Relaxed point defects in HgSi2BeAs4 (I-4)

Each is one defect in a periodic cell, named by the atoms that it adds and removes. Nearby atoms may have rearranged, and its site needn't be the most stable one. Unless it was free, the lattice is the bulk crystal's, which may come from another functional.

One interstitial H atom (As24Be6HHg6Si12, charge +1), loosely relaxed in r2SCAN+rVV10:
49
Lattice="2.7857 -8.357 -5.4512 2.7857 8.357 -5.4512 8.357 -2.7857 5.4512" pbc="T T T"
Be 5.6 -2.756 -8.185
Si 8.444 0.001 -8.081
Be 5.536 2.861 -8.132
As 4.308 -4.183 -6.935
As 6.835 -1.298 -6.921
As 4.317 1.363 -6.93
Si 5.601 -5.515 -5.515
Si 5.576 0.04 -5.457
Hg 2.792 2.829 -5.453
Hg 8.364 -2.765 -5.438
Hg 2.786 -2.724 -5.444
H 3.637 -7.802 -4.53
As 6.884 -4.284 -3.961
As 4.251 -1.211 -3.975
As 9.813 -1.226 -3.967
As 6.9 1.287 -3.968
As 4.244 4.341 -3.965
As 12.442 -4.319 -3.938
As 4.391 -6.677 -3.823
Be 2.785 0.049 -2.759
Be 8.36 -5.534 -2.734
Si 5.567 -2.737 -2.722
Si 11.137 -2.743 -2.717
Be 8.352 0.029 -2.736
Si 5.58 2.814 -2.726
As 9.533 -9.558 -1.567
As 9.608 -4.082 -1.484
As 4.028 -4.048 -1.465
As 1.546 -1.436 -1.519
As 7.098 -1.415 -1.484
As 4.048 1.471 -1.494
As 9.611 1.477 -1.488
As 7.1 4.149 -1.48
As 7.113 -6.948 -1.426
Hg 10.742 5.323 -0.388
Si 8.346 -8.309 0.022
Hg 5.533 -5.503 0.03
Si 2.76 -2.741 0.013
Si 8.352 -2.749 -0.019
Hg 5.579 0.036 0.004
Si 8.339 2.794 -0.014
As 9.704 -7.07 1.469
As 7.041 -4.006 1.474
As 4.116 -1.493 1.469
As 9.686 -1.495 1.462
As 7.022 1.561 1.477
Si 8.357 -5.564 2.7
Be 5.546 -2.771 2.683
Si 8.387 0.051 2.694

One interstitial H atom (As24Be6HHg6Si12, charge -1), loosely relaxed in r2SCAN+rVV10:
49
Lattice="2.7857 -8.357 -5.4512 2.7857 8.357 -5.4512 8.357 -2.7857 5.4512" pbc="T T T"
Hg 5.581 0.032 -10.822
Si 8.35 0.02 -8.155
Be 5.498 -2.835 -8.135
As 4.186 -4.348 -7.039
As 6.793 -1.33 -6.937
As 4.311 1.351 -6.933
Si 5.512 -5.505 -5.512
Hg 2.835 -2.808 -5.528
Si 5.564 0.014 -5.456
Hg 8.335 -2.735 -5.419
Si 11.136 0.023 -5.421
Hg 2.806 2.837 -5.448
As 4.27 -6.781 -3.955
As 9.759 -6.746 -3.971
As 6.881 -4.306 -3.98
As 12.457 -4.31 -3.952
As 4.26 -1.279 -3.977
As 6.89 1.276 -3.966
As 4.253 4.356 -3.953
As 9.804 -1.223 -3.935
Be 2.782 -5.545 -2.73
Be 8.325 -5.534 -2.722
Si 5.599 -2.775 -2.706
Si 11.12 -2.783 -2.701
Be 2.841 -0.054 -2.737
Be 8.334 0.015 -2.706
Si 5.551 2.794 -2.72
Si 11.148 2.806 -2.691
Be 8.308 5.58 -2.685
As 4.043 -4.095 -1.457
As 9.575 -4.106 -1.461
As 3.978 1.496 -1.523
As 9.59 1.48 -1.456
As 7.052 4.135 -1.467
As 9.535 -9.748 -1.38
As 7.093 -7.004 -1.449
As 1.527 -1.42 -1.443
As 7.087 -1.413 -1.434
Hg 5.593 -5.519 0.047
Si 2.793 -2.75 0.015
Si 8.379 -2.742 0.038
Hg 5.506 0.124 -0.029
Si 8.32 2.818 0.008
As 9.685 -7.056 1.493
As 7.046 -3.996 1.537
As 9.841 -1.6 1.47
As 4.123 -1.479 1.492
H 7.244 -1.101 1.458
Si 8.087 -0.311 2.428
